Relaxed structures: Pca21 Bi2MoO6(120) on P3221 SiO2(10-10)

1 cell of Bi2MoO6(120) on 4 of SiO2(10-10), with [001] along [0001]; the film is strained by −0.2% and −1.7% in the plane and +0.7% along its normal. The learned potential PET-MAD placed the film on the substrate, for up to three pairs of terminations. DFT then relaxed up to 6 Å on each side of the interface, with the rest of the substrate held and the rest of the film rigid, and the same atoms of each slab alone.

The strained slab of Pca21 Bi2MoO6(120) alone (32 Bi, 16 Mo and 96 O atoms), relaxed in r2SCAN+rVV10:
144
Lattice="0 5.3827 0 -19.496 0 0 0 0 34.56" pbc="T T F"
O -13.772 4.334 6.875
O -15.301 2.238 7.747
Mo -14.507 3.691 8.265
O -3.01 4.978 8.969
O -13.292 0.39 9.067
O -15.819 4.616 9.096
Bi -0.746 1.434 9.207
Bi -10.514 4.142 9.187
O -18.61 0.126 9.491
O -8.788 0.153 9.476
O -18.584 2.707 9.491
O -8.66 2.982 9.469
O -13.342 3.054 9.618
Bi -16.738 1.312 9.692
O -10.979 2.053 9.744
O -4.221 2.664 9.841
Bi -7.022 4.297 9.815
Mo -12.664 1.333 10.343
Mo -3.148 3.942 10.342
O -1.557 3.052 10.695
O -11.549 5.2 10.961
O -1.601 0.406 11.098
Bi -9.043 1.53 11.112
Bi -18.599 4.039 11.219
O -7.059 0.25 11.549
O -16.754 0.159 11.641
O -13.924 1.243 11.626
O -16.732 2.843 11.626
O -6.999 2.96 11.562
O -4.044 4.661 11.74
O -9.472 4.252 12.032
Bi -5.278 1.477 12.135
O -11.738 2.573 12.065
Bi -14.979 4.191 12.12
O -19.169 1.841 12.21
Mo -1.339 1.34 12.638
Mo -11.159 4.046 12.817
O -2.908 2.149 13.004
Bi -17.083 1.434 13.419
Bi -7.484 4.071 13.389
O -12.806 4.657 13.395
O -1.224 0.059 13.824
O -10.653 0.612 13.816
O -18.174 4.564 13.777
O -15.301 0.155 13.889
O -8.271 1.954 13.869
O -5.522 2.912 13.885
O -5.501 0.23 13.96
O -15.238 2.863 13.973
Bi -13.502 1.38 14.254
O -10.485 3.329 14.293
Bi -3.743 4.129 14.273
O -0.696 2.757 14.361
Mo -9.638 1.419 15.018
Mo -19.326 4.104 15.112
O -8.825 0.051 15.767
Bi -5.728 1.414 15.846
O -18.48 0.609 15.855
Bi -15.463 4.055 15.873
O -13.731 0.177 16.154
O -3.93 0.229 16.222
O -13.672 2.854 16.229
O -3.984 2.923 16.155
O -18.214 3.313 16.243
O -8.436 2.742 16.335
O -1.142 4.578 16.339
O -10.853 1.801 16.37
O -6.447 4.593 16.593
Bi -2.103 1.435 16.707
O -16.163 1.813 16.69
Bi -11.834 4.067 16.723
Mo -17.857 1.413 17.317
Mo -8.047 4.104 17.387
Bi -14.066 1.364 17.976
Bi -4.311 4.109 17.98
O -9.746 4.499 18.02
O -19.483 1.919 18.069
O -15.071 4.524 18.322
O -17.526 0.071 18.406
O -7.681 0.627 18.432
O -5.261 1.925 18.377
O -12.237 0.154 18.465
O -2.44 0.23 18.527
O -12.178 2.863 18.54
O -2.49 2.916 18.47
Bi -10.442 1.38 18.82
Bi -0.682 4.129 18.839
O -17.131 2.757 18.928
O -7.424 3.329 18.86
Mo -6.577 1.419 19.584
Mo -16.265 4.104 19.679
O -5.764 0.051 20.334
O -15.42 0.609 20.422
Bi -2.668 1.414 20.413
Bi -12.403 4.055 20.44
O -10.67 0.177 20.721
O -0.923 2.923 20.722
O -0.869 0.229 20.789
O -10.611 2.854 20.795
O -15.153 3.313 20.81
O -7.792 1.801 20.936
O -5.375 2.742 20.902
O -17.577 4.578 20.906
Bi -18.432 1.39 21.281
O -13.125 1.874 21.332
Bi -8.838 4.117 21.316
O -3.482 4.715 21.541
Mo -14.792 1.386 21.894
Mo -5.095 4.033 22.054
O -16.501 1.815 22.537
Bi -1.161 4.146 22.539
O -6.756 4.513 22.525
Bi -10.931 1.439 22.585
O -14.396 5.327 22.816
O -12.109 4.043 22.872
O -2.317 1.971 22.991
O -18.861 0.227 23.123
O -9.183 0.158 23.087
O -18.867 2.907 23.138
O -9.182 2.85 23.125
Bi -7.334 1.356 23.452
Bi -16.895 4.138 23.483
O -4.781 3.084 23.574
O -4.82 0.326 23.8
O -14.42 2.58 23.816
Mo -3.291 1.209 24.322
Mo -13.169 4.058 24.348
O -2.251 5.29 24.84
O -12.09 0.32 24.875
Bi -18.778 1.561 24.88
O -17.037 0.353 25.13
Bi -9.144 3.963 25.124
O -7.282 0.032 25.182
O -7.248 2.817 25.241
O -17.139 2.915 25.244
O -14.534 4.856 25.32
O -12.316 3.042 25.416
Bi -5.642 4.133 25.471
Bi -15.299 1.539 25.62
O -3.536 2.144 25.752
O -9.88 1.982 25.966
Mo -11.304 0.969 26.454
O -10.549 4.931 27.109
O -12.42 1.519 27.626

The interface (32 Bi, 16 Mo, 216 O and 60 Si atoms), relaxed in r2SCAN+rVV10:
324
Lattice="0 5.3827 0 -19.496 0 0 0 0 56" pbc="T T F"
O -15.023 4.505 7.154
O -10.149 4.505 7.154
O -5.275 4.505 7.154
O -0.401 4.505 7.154
Si -14.653 3.753 8.405
Si -9.779 3.753 8.405
Si -4.905 3.753 8.405
Si -0.031 3.753 8.405
O -15.361 2.419 8.947
O -10.487 2.419 8.947
O -5.613 2.419 8.947
O -0.739 2.419 8.947
O -18.421 4.196 9.501
O -13.547 4.196 9.501
O -8.673 4.196 9.501
O -3.799 4.196 9.501
O -17.368 1.178 10.091
O -12.494 1.178 10.091
O -7.62 1.178 10.091
O -2.746 1.178 10.091
Si -15.901 1.794 10.337
Si -11.027 1.794 10.337
Si -6.153 1.794 10.337
Si -1.279 1.794 10.337
Si -18.336 5.38 10.612
Si -13.462 5.38 10.612
Si -8.588 5.38 10.612
Si -3.714 5.38 10.612
O -14.941 0.599 10.843
O -10.067 0.599 10.843
O -5.193 0.599 10.843
O -0.319 0.599 10.843
O -15.934 2.972 11.439
O -11.06 2.972 11.439
O -6.186 2.972 11.439
O -1.312 2.972 11.439
O -17.8 4.76 11.996
O -12.926 4.76 11.996
O -8.052 4.76 11.996
O -3.178 4.76 11.996
Si -16.877 3.579 12.599
Si -12.003 3.579 12.599
Si -7.129 3.579 12.599
Si -2.255 3.579 12.599
O -17.82 2.396 13.164
O -12.946 2.396 13.164
O -8.072 2.396 13.164
O -3.198 2.396 13.164
O -15.952 4.193 13.764
O -11.078 4.193 13.764
O -6.204 4.193 13.764
O -1.33 4.193 13.764
O -14.967 1.19 14.332
O -10.093 1.19 14.332
O -5.219 1.19 14.332
O -0.345 1.19 14.332
Si -18.364 1.794 14.558
Si -13.49 1.794 14.558
Si -8.616 1.794 14.558
Si -3.742 1.794 14.558
Si -15.927 0 14.858
Si -11.053 0 14.858
Si -6.179 0 14.858
Si -1.305 0 14.858
O -17.404 0.604 15.084
O -12.53 0.604 15.084
O -7.656 0.604 15.084
O -2.782 0.604 15.084
O -18.389 2.984 15.653
O -13.515 2.984 15.653
O -8.641 2.984 15.653
O -3.767 2.984 15.653
O -15.384 4.779 16.25
O -10.51 4.779 16.25
O -5.636 4.779 16.25
O -0.762 4.779 16.25
Si -19.323 3.588 16.819
Si -14.449 3.588 16.819
Si -9.575 3.588 16.819
Si -4.701 3.588 16.819
O -15.384 2.398 17.387
O -10.51 2.398 17.387
O -5.636 2.398 17.387
O -0.762 2.398 17.387
O -18.389 4.193 17.985
O -13.515 4.193 17.985
O -8.641 4.193 17.985
O -3.767 4.193 17.985
O -17.404 1.19 18.553
O -12.53 1.19 18.553
O -7.656 1.19 18.553
O -2.782 1.19 18.553
Si -15.927 1.794 18.779
Si -11.053 1.794 18.779
Si -6.179 1.794 18.779
Si -1.305 1.794 18.779
Si -18.364 0 19.079
Si -13.49 0 19.079
Si -8.616 0 19.079
Si -3.742 0 19.079
O -14.967 0.604 19.305
O -10.093 0.604 19.305
O -5.219 0.604 19.305
O -0.345 0.604 19.305
O -15.952 2.984 19.874
O -11.078 2.984 19.874
O -6.204 2.984 19.874
O -1.33 2.984 19.874
O -17.821 4.779 20.471
O -12.947 4.779 20.471
O -8.073 4.779 20.471
O -3.199 4.779 20.471
Si -16.886 3.588 21.04
Si -12.012 3.588 21.04
Si -7.138 3.588 21.04
Si -2.264 3.588 21.04
O -17.821 2.398 21.608
O -12.947 2.398 21.608
O -8.073 2.398 21.608
O -3.199 2.398 21.608
O -15.952 4.193 22.206
O -11.078 4.193 22.206
O -6.204 4.193 22.206
O -1.33 4.193 22.206
O -14.967 1.19 22.774
O -10.093 1.19 22.774
O -5.219 1.19 22.774
O -0.345 1.19 22.774
Si -18.364 1.794 23
Si -13.49 1.794 23
Si -8.616 1.794 23
Si -3.742 1.794 23
Si -11.067 0.01 23.285
Si -15.911 5.371 23.32
Si -6.201 5.36 23.302
Si -1.285 5.372 23.32
O -17.398 0.601 23.523
O -12.543 0.591 23.499
O -7.648 0.624 23.551
O -2.767 0.636 23.58
O -3.657 3.153 23.932
O -8.665 3.011 24.039
O -13.569 2.921 24.147
O -18.38 2.97 24.15
O -5.793 4.567 24.66
O -15.377 4.735 24.707
O -10.542 4.798 24.679
O -0.724 4.778 24.709
Si -9.667 3.546 25.179
Si -4.527 3.706 25.177
Si -14.478 3.532 25.342
Si -19.221 3.663 25.361
O -10.65 2.346 25.626
O -4.799 2.228 25.883
O -15.453 2.409 26.006
O -0.629 2.488 26.022
O -3.828 4.858 26.124
O -8.682 4.085 26.326
O -13.425 4.097 26.435
O -18.348 4.373 26.54
Si -4.083 0.99 26.715
O -7.56 1.046 26.895
O -12.586 1.137 27.055
Si -11.117 1.796 27.083
O -2.683 1.483 27.296
Si -8.681 5.323 27.336
O -10.125 0.589 27.491
O -17.345 1.256 27.518
Si -15.791 1.741 27.465
Si -1.13 2.005 27.486
Si -13.453 5.252 27.572
O -14.994 0.344 27.685
Si -18.352 0.017 27.826
O -6.309 3.437 27.847
Si -6.519 1.835 27.855
O -0.324 0.698 27.969
O -5.14 0.923 27.959
O -10.975 3.025 28.09
O -1.178 3.212 28.543
O -15.352 2.779 28.599
O -8.416 4.693 28.813
Bi -3.137 3.909 29.06
O -13.034 4.73 29.06
O -18.021 4.648 29.244
O -7.155 1.832 29.355
Mo -7.143 3.723 29.759
Bi -11.066 3.517 30.069
Bi -14.592 3.727 30.28
O -5.538 4.094 30.328
O -10.037 1.614 30.511
O -12.884 2.481 30.592
O -2.948 5.287 30.617
O -17.262 2.244 30.727
O -3.107 2.619 30.702
Mo -18.155 3.72 30.926
O -7.562 0.12 31.035
Bi -4.697 1.177 31.081
O -8.038 3.085 31.164
O -0.214 3.258 31.523
Mo -8.787 1.134 31.788
O -17.205 4.46 32.221
O -0.038 0.365 32.471
Bi -2.776 3.871 32.5
O -9.769 5.245 32.535
Bi -12.775 1.352 32.717
O -14.495 0.075 32.803
O -14.537 2.709 32.793
O -4.698 2.645 32.889
O -4.582 5.363 32.871
O -10.107 2.517 33.022
O -7.664 1.637 33.175
Bi -16.293 1.327 33.268
O -2.23 1.693 33.34
O -12.067 4.368 33.319
Bi -6.556 3.88 33.426
Mo -0.58 1.153 33.881
Mo -10.397 3.913 34.048
O -18.551 2.058 34.337
Bi -14.175 4.004 34.528
Bi -4.326 1.191 34.681
O -8.688 4.293 34.669
O -13.172 1.713 34.971
O -3.342 4.375 35.002
O -6.177 0.001 35.138
O -10.771 0.448 35.126
O -16.009 2.74 35.068
O -0.808 5.249 35.091
O -15.999 0.053 35.2
O -6.261 2.686 35.212
Bi -7.997 1.203 35.493
O -11.015 3.152 35.533
Bi -17.757 3.951 35.512
O -1.308 2.58 35.601
Mo -11.862 1.241 36.257
Mo -2.174 3.927 36.351
O -12.675 5.256 37.007
O -3.019 0.432 37.094
Bi -15.772 1.237 37.085
Bi -6.036 3.878 37.112
O -7.769 0 37.394
O -17.516 2.746 37.394
O -17.57 0.052 37.461
O -7.828 2.677 37.468
O -3.286 3.136 37.482
O -10.647 1.624 37.609
O -13.064 2.565 37.574
O -0.862 4.401 37.578
O -15.053 4.416 37.832
Bi -19.396 1.258 37.946
O -5.337 1.635 37.929
Bi -9.665 3.89 37.963
Mo -3.643 1.236 38.557
Mo -13.452 3.926 38.627
Bi -7.434 1.187 39.216
Bi -17.189 3.932 39.219
O -2.017 1.742 39.308
O -11.754 4.322 39.259
O -16.239 1.747 39.616
O -6.429 4.347 39.561
O -3.974 5.276 39.645
O -13.819 0.45 39.671
O -19.01 2.739 39.709
O -9.263 5.36 39.704
O -19.06 0.053 39.766
O -9.322 2.686 39.779
Bi -11.058 1.203 40.06
O -14.075 3.152 40.1
Bi -1.321 3.951 40.079
O -4.369 2.58 40.167
Mo -14.922 1.241 40.824
Mo -5.235 3.927 40.918
O -15.736 5.256 41.573
O -6.08 0.432 41.661
Bi -18.832 1.237 41.652
Bi -9.097 3.878 41.679
O -10.829 0 41.961
O -1.135 0.052 42.028
O -10.889 2.677 42.035
O -1.08 2.746 41.961
O -6.347 3.136 42.049
O -16.125 2.565 42.141
O -3.923 4.401 42.145
O -13.708 1.624 42.176
Bi -2.957 1.227 42.518
Bi -12.774 3.869 42.49
O -8.392 1.729 42.615
O -18.121 4.43 42.658
Mo -6.699 1.2 43.125
Mo -16.468 3.865 43.33
Bi -10.539 1.243 43.744
O -5.083 1.675 43.832
Bi -0.705 3.922 43.824
O -14.702 4.308 43.793
O -7.115 5.176 44.087
O -9.463 4.013 44.203
O -12.33 5.311 44.217
O -19.349 1.772 44.273
O -12.36 2.623 44.316
O -2.698 0.06 44.397
O -2.644 2.733 44.392
O -16.68 0.281 44.572
Bi -14.185 1.121 44.577
O -16.955 2.918 44.675
Bi -4.527 3.995 44.665
O -7.199 2.46 45.139
Mo -18.142 0.969 45.436
Mo -8.361 3.865 45.633
O -19.095 4.937 45.856
Bi -2.734 1.384 46.122
Bi -12.099 3.946 46.122
O -9.672 0.227 46.248
O -4.526 0.178 46.398
O -13.5 0.243 46.54
O -4.383 2.761 46.471
O -7.17 4.808 46.634
O -13.932 2.939 46.706
O -9.311 2.926 46.741
Bi -6.157 1.427 46.926
O -17.822 1.727 46.926
Mo -10.089 0.92 47.878
O -11.553 2.149 47.917
Bi -13.565 1.547 48.138
O -10.983 5.013 48.598
O -8.693 1.194 48.827

The strained slab of Pca21 Bi2MoO6(120) alone (32 Bi, 16 Mo and 96 O atoms), relaxed in r2SCAN+rVV10:
144
Lattice="0 5.3827 0 -19.496 0 0 0 0 33.6" pbc="T T F"
O -8.458 3.911 6.505
O -6.205 2.394 7.04
Bi -3.716 4.249 7.304
Mo -7.21 3.687 7.635
O -5.697 4.875 7.688
O -18.815 4.445 8.53
O -7.972 0.279 8.639
O -3.267 0.261 8.712
O -12.896 2.741 8.948
O -3.62 2.95 8.892
Bi -11.125 3.953 8.979
O -12.878 5.364 8.977
O -7.838 2.997 9.2
Bi -5.062 1.301 9.331
O -10.313 1.847 9.299
Bi -14.572 4.082 9.335
O -17.501 2.27 9.557
Mo -8.715 1.14 9.961
Mo -18.449 3.68 10.005
Bi -12.657 1.343 10.675
O -9.488 5.085 10.745
O -0.104 0.242 10.826
Bi -2.919 3.855 10.849
O -0.39 3.001 10.901
O -14.471 0.04 11.078
O -14.449 2.766 11.079
O -17.205 4.475 11.144
O -4.72 5.343 11.13
O -7.367 1.323 11.184
O -11.691 4.027 11.154
O -4.744 2.674 11.254
Bi -16.407 1.242 11.623
O -2.371 1.639 11.648
O -9.607 2.4 11.66
Bi -6.533 3.966 11.725
Mo -0.618 1.213 12.145
Mo -10.222 3.859 12.38
O -18.441 1.778 12.819
Bi -4.323 1.2 12.949
Bi -14.168 3.914 12.946
O -8.635 4.402 13.112
O -3.369 4.313 13.236
O -10.874 0.405 13.301
O -13.223 1.787 13.387
O -15.942 2.782 13.436
O -0.97 5.33 13.361
O -6.184 5.37 13.435
O -16.001 0.055 13.468
O -6.263 2.688 13.481
Bi -7.999 1.205 13.762
O -11.017 3.154 13.802
Bi -17.759 3.954 13.781
O -1.31 2.583 13.869
Mo -11.863 1.244 14.526
Mo -2.176 3.929 14.62
O -12.677 5.259 15.275
O -3.021 0.434 15.363
Bi -15.773 1.239 15.354
Bi -6.038 3.88 15.381
O -7.771 0.002 15.662
O -17.572 0.054 15.73
O -17.517 2.748 15.663
O -7.83 2.679 15.737
O -13.066 2.567 15.843
O -3.288 3.138 15.751
O -0.864 4.403 15.847
O -10.649 1.626 15.878
O -15.055 4.418 16.101
Bi -19.398 1.26 16.215
O -5.339 1.638 16.198
Bi -9.667 3.893 16.231
Mo -3.644 1.239 16.826
Mo -13.454 3.929 16.895
Bi -7.436 1.189 17.484
Bi -17.191 3.934 17.488
O -11.756 4.324 17.528
O -2.019 1.744 17.577
O -6.43 4.349 17.83
O -13.82 0.452 17.94
O -16.241 1.75 17.885
O -3.975 5.279 17.914
O -19.061 0.055 18.035
O -19.012 2.741 17.978
O -9.324 2.688 18.048
O -9.265 5.362 17.973
Bi -11.06 1.205 18.328
Bi -1.323 3.954 18.348
O -4.37 2.583 18.436
O -14.077 3.154 18.368
Mo -14.924 1.244 19.093
Mo -5.237 3.929 19.187
O -15.737 5.259 19.842
O -6.082 0.434 19.93
Bi -18.834 1.239 19.921
Bi -9.099 3.88 19.948
O -10.831 0.002 20.229
O -1.082 2.748 20.23
O -1.136 0.054 20.297
O -10.89 2.679 20.303
O -6.348 3.138 20.318
O -13.709 1.626 20.444
O -16.127 2.567 20.41
O -3.925 4.403 20.414
Bi -2.959 1.229 20.786
Bi -12.776 3.872 20.759
O -8.394 1.731 20.884
O -18.123 4.432 20.927
Mo -6.7 1.203 21.393
Mo -16.47 3.868 21.598
Bi -10.54 1.245 22.013
O -5.085 1.678 22.101
Bi -0.707 3.924 22.092
O -14.703 4.31 22.061
O -7.117 5.179 22.356
O -19.351 1.774 22.541
O -9.464 4.016 22.471
O -12.332 5.313 22.485
O -12.362 2.626 22.584
O -2.699 0.063 22.666
O -2.646 2.736 22.66
O -16.682 0.283 22.841
Bi -14.187 1.123 22.845
O -16.957 2.92 22.943
Bi -4.529 3.998 22.934
O -7.201 2.463 23.407
Mo -18.143 0.971 23.705
Mo -8.363 3.868 23.902
O -19.097 4.939 24.125
Bi -2.736 1.387 24.39
Bi -12.101 3.948 24.391
O -9.674 0.229 24.516
O -4.527 0.18 24.667
O -4.385 2.763 24.739
O -13.502 0.246 24.808
O -7.172 4.81 24.903
O -13.934 2.942 24.974
O -9.312 2.928 25.009
Bi -6.158 1.429 25.194
O -17.824 1.729 25.195
Mo -10.091 0.923 26.147
O -11.554 2.152 26.186
Bi -13.567 1.549 26.407
O -10.985 5.015 26.867
O -8.694 1.196 27.096

The interface (32 Bi, 16 Mo, 216 O and 60 Si atoms), relaxed in r2SCAN+rVV10:
324
Lattice="0 5.3827 0 -19.496 0 0 0 0 56" pbc="T T F"
O -18.512 3.945 7.228
O -13.638 3.945 7.228
O -8.764 3.945 7.228
O -3.89 3.945 7.228
O -16.743 0.761 7.466
O -11.87 0.761 7.466
O -6.995 0.761 7.466
O -2.122 0.761 7.466
Si -18.028 5.165 8.017
Si -13.154 5.165 8.017
Si -8.28 5.165 8.017
Si -3.406 5.165 8.017
Si -15.658 1.584 8.235
Si -10.784 1.584 8.235
Si -5.91 1.584 8.235
Si -1.036 1.584 8.235
O -19.09 1.032 8.323
O -14.216 1.032 8.323
O -9.342 1.032 8.323
O -4.468 1.032 8.323
O -15.938 2.802 9.179
O -11.064 2.802 9.179
O -6.19 2.802 9.179
O -1.316 2.802 9.179
O -17.526 4.863 9.581
O -12.652 4.863 9.581
O -7.778 4.863 9.581
O -2.904 4.863 9.581
Si -16.86 3.586 10.276
Si -11.986 3.586 10.276
Si -7.112 3.586 10.276
Si -2.238 3.586 10.276
O -17.87 2.469 10.851
O -12.996 2.469 10.851
O -8.122 2.469 10.851
O -3.248 2.469 10.851
O -15.924 4.16 11.463
O -11.05 4.16 11.463
O -6.176 4.16 11.463
O -1.302 4.16 11.463
O -14.964 1.18 11.986
O -10.09 1.18 11.986
O -5.216 1.18 11.986
O -0.342 1.18 11.986
Si -18.367 1.802 12.231
Si -13.493 1.802 12.231
Si -8.619 1.802 12.231
Si -3.745 1.802 12.231
Si -15.927 0 12.532
Si -11.053 0 12.532
Si -6.179 0 12.532
Si -1.305 0 12.532
O -17.404 0.604 12.758
O -12.53 0.604 12.758
O -7.656 0.604 12.758
O -2.782 0.604 12.758
O -18.389 2.984 13.326
O -13.515 2.984 13.326
O -8.641 2.984 13.326
O -3.767 2.984 13.326
O -15.384 4.779 13.924
O -10.51 4.779 13.924
O -5.636 4.779 13.924
O -0.762 4.779 13.924
Si -19.323 3.588 14.492
Si -14.449 3.588 14.492
Si -9.575 3.588 14.492
Si -4.701 3.588 14.492
O -15.384 2.398 15.06
O -10.51 2.398 15.06
O -5.636 2.398 15.06
O -0.762 2.398 15.06
O -18.389 4.193 15.658
O -13.515 4.193 15.658
O -8.641 4.193 15.658
O -3.767 4.193 15.658
O -17.404 1.19 16.227
O -12.53 1.19 16.227
O -7.656 1.19 16.227
O -2.782 1.19 16.227
Si -15.927 1.794 16.453
Si -11.053 1.794 16.453
Si -6.179 1.794 16.453
Si -1.305 1.794 16.453
Si -18.364 0 16.753
Si -13.49 0 16.753
Si -8.616 0 16.753
Si -3.742 0 16.753
O -14.967 0.604 16.979
O -10.093 0.604 16.979
O -5.219 0.604 16.979
O -0.345 0.604 16.979
O -15.952 2.984 17.547
O -11.078 2.984 17.547
O -6.204 2.984 17.547
O -1.33 2.984 17.547
O -17.821 4.779 18.145
O -12.947 4.779 18.145
O -8.073 4.779 18.145
O -3.199 4.779 18.145
Si -16.886 3.588 18.713
Si -12.012 3.588 18.713
Si -7.138 3.588 18.713
Si -2.264 3.588 18.713
O -17.821 2.398 19.281
O -12.947 2.398 19.281
O -8.073 2.398 19.281
O -3.199 2.398 19.281
O -15.952 4.193 19.879
O -11.078 4.193 19.879
O -6.204 4.193 19.879
O -1.33 4.193 19.879
O -14.967 1.19 20.448
O -10.093 1.19 20.448
O -5.219 1.19 20.448
O -0.345 1.19 20.448
Si -18.364 1.794 20.674
Si -13.49 1.794 20.674
Si -8.616 1.794 20.674
Si -3.742 1.794 20.674
Si -15.927 0 20.974
Si -11.053 0 20.974
Si -6.179 0 20.974
Si -1.305 0 20.974
O -17.404 0.604 21.199
O -12.53 0.604 21.199
O -7.656 0.604 21.199
O -2.782 0.604 21.199
O -18.389 2.984 21.768
O -13.515 2.984 21.768
O -8.641 2.984 21.768
O -3.767 2.984 21.768
O -5.672 4.728 22.372
O -15.367 4.793 22.362
O -10.519 4.784 22.371
O -0.772 4.765 22.36
Si -19.384 3.527 22.924
Si -14.492 3.559 22.924
Si -9.555 3.619 22.931
Si -4.683 3.575 22.937
O -0.889 2.336 23.382
O -15.46 2.387 23.442
O -5.505 2.292 23.52
O -10.452 2.413 23.53
O -13.567 4.13 24.128
O -3.822 4.204 24.14
O -8.62 4.306 24.061
O -18.524 4.025 24.181
O -17.465 1.004 24.4
O -12.5 1.121 24.614
O -2.907 1.225 24.623
O -7.648 1.37 24.626
Si -16.089 1.736 24.792
Si -1.372 1.778 24.825
Si -11.063 1.788 24.878
Si -6.146 1.863 24.92
Si -13.556 0.005 25.141
Si -8.565 0.126 25.14
Si -18.424 5.316 25.161
O -0.408 0.582 25.319
O -14.996 0.652 25.335
Si -3.677 5.36 25.253
O -10.041 0.676 25.476
O -5.35 0.45 25.552
O -16.321 2.847 25.899
O -11.234 3.018 25.928
O -1.423 2.967 25.885
O -6.029 3.103 25.937
O -7.79 4.969 26.446
O -13.006 4.83 26.577
O -3.056 4.841 26.607
O -17.767 4.9 26.559
Si -6.249 4.547 26.696
Si -12.249 3.522 27.061
Si -2.254 3.509 27.192
Si -17.029 3.57 27.19
O -3.296 2.459 27.753
O -18.242 2.652 27.8
O -5.609 4.711 28.078
O -15.856 3.888 28.211
O -1.085 3.963 28.229
O -12.379 2.789 28.377
Bi -5.053 2.509 29.152
Mo -19.45 2.809 29.316
O -18.45 1.23 29.971
O -1.363 2.097 30.03
O -7.413 2.554 30.147
Bi -15.505 3.025 30.181
O -18.815 3.923 30.456
O -13.783 4.173 30.547
O -13.758 1.526 30.578
O -4.206 3.844 30.55
O -4.324 1.254 30.746
Bi -2.638 0.028 30.933
Bi -12.104 2.821 30.916
O -16.371 4.988 30.886
O -9.07 4.592 31.033
Mo -17.881 0.412 31.515
Mo -8.181 3.21 31.59
Bi -14.052 0.216 32.272
O -17.229 1.851 32.254
O -19.351 0.136 32.501
O -7.181 1.24 32.493
O -9.534 2.402 32.549
Bi -4.416 2.787 32.506
O -12.237 1.467 32.742
O -6.935 3.872 32.706
O -12.281 4.158 32.716
O -2.535 1.409 32.755
O -2.588 4.108 32.802
O -14.955 2.736 32.998
O -17.098 4.522 33.225
Bi -10.37 0.257 33.275
Bi -0.755 2.864 33.34
O -4.906 5.336 33.341
Mo -6.648 0.316 33.848
Mo -16.454 3.059 33.98
Bi -12.618 2.992 34.54
Bi -2.958 0.238 34.584
O -18.094 2.447 34.63
O -8.303 5.154 34.577
O -3.818 2.523 34.932
O -15.909 1.084 34.972
O -1.06 1.495 35.027
O -6.29 1.617 35.025
O -10.792 4.107 35.039
O -13.517 5.118 35.006
O -10.731 1.452 35.096
O -0.972 4.202 35.109
Bi -18.732 0.302 35.39
Bi -8.973 2.936 35.409
O -15.715 3.736 35.429
O -5.926 4.307 35.497
Mo -14.868 0.264 36.154
Mo -5.06 2.961 36.248
O -14.055 1.631 36.903
Bi -10.958 0.268 36.982
O -4.214 1.073 36.991
Bi -1.198 3.01 37.009
O -18.961 1.505 37.29
O -9.214 4.142 37.291
O -9.16 1.453 37.358
O -3.948 3.752 37.379
O -18.902 4.211 37.364
O -6.372 2.487 37.475
O -13.666 4.323 37.471
O -16.083 5.264 37.505
O -11.677 2.472 37.728
Bi -7.333 0.247 37.843
O -1.897 5.252 37.825
Bi -17.064 2.998 37.859
Mo -3.591 0.269 38.453
Mo -13.277 2.961 38.523
Bi -19.296 0.318 39.112
Bi -9.541 2.956 39.116
O -14.976 2.566 39.156
O -5.217 5.146 39.205
O -3.26 1.612 39.541
O -0.805 2.541 39.458
O -10.491 5.14 39.513
O -12.911 1.055 39.568
O -17.467 1.528 39.601
O -7.72 4.149 39.606
O -7.67 1.452 39.663
O -17.408 4.202 39.676
Bi -15.672 0.302 39.956
Bi -5.912 2.936 39.975
O -12.654 3.736 39.996
O -2.865 4.307 40.064
Mo -11.807 0.264 40.72
Mo -1.999 2.961 40.815
Bi -7.898 0.268 41.548
O -10.994 1.631 41.47
O -1.154 1.073 41.557
Bi -17.633 3.01 41.576
O -15.9 1.505 41.857
O -6.099 1.453 41.925
O -0.887 3.752 41.946
O -6.153 4.142 41.857
O -15.841 4.211 41.931
O -3.311 2.487 42.042
O -10.605 4.323 42.038
O -13.022 5.264 42.072
Bi -4.277 0.278 42.414
Bi -13.956 3.018 42.387
O -18.338 5.159 42.511
O -8.609 2.458 42.554
Mo -0.535 0.304 43.021
Mo -10.261 3.022 43.226
Bi -16.191 0.262 43.641
O -12.028 2.58 43.689
Bi -6.529 2.966 43.72
O -2.151 5.212 43.729
O -0.119 1.711 43.984
O -14.4 1.577 44.113
O -17.267 2.874 44.099
O -14.37 4.264 44.212
O -7.381 5.116 44.169
O -4.536 1.444 44.294
O -4.59 4.154 44.288
Bi -12.545 0.384 44.473
O -10.049 1.224 44.468
Bi -2.707 2.892 44.562
O -9.775 3.97 44.571
O -0.035 4.428 45.035
Mo -8.588 0.536 45.333
Mo -18.369 3.022 45.53
O -7.635 1.951 45.752
Bi -4.5 0.121 46.018
Bi -14.631 2.942 46.019
O -17.058 1.278 46.144
O -2.708 1.327 46.295
O -13.229 1.261 46.436
O -2.851 4.127 46.367
O -0.064 2.08 46.531
O -12.798 3.948 46.602
O -17.419 3.962 46.637
Bi -1.077 0.078 46.822
O -8.908 5.161 46.823
Mo -16.641 0.585 47.775
O -15.177 4.738 47.814
Bi -13.165 5.341 48.035
O -15.746 1.875 48.495
O -18.037 0.311 48.724
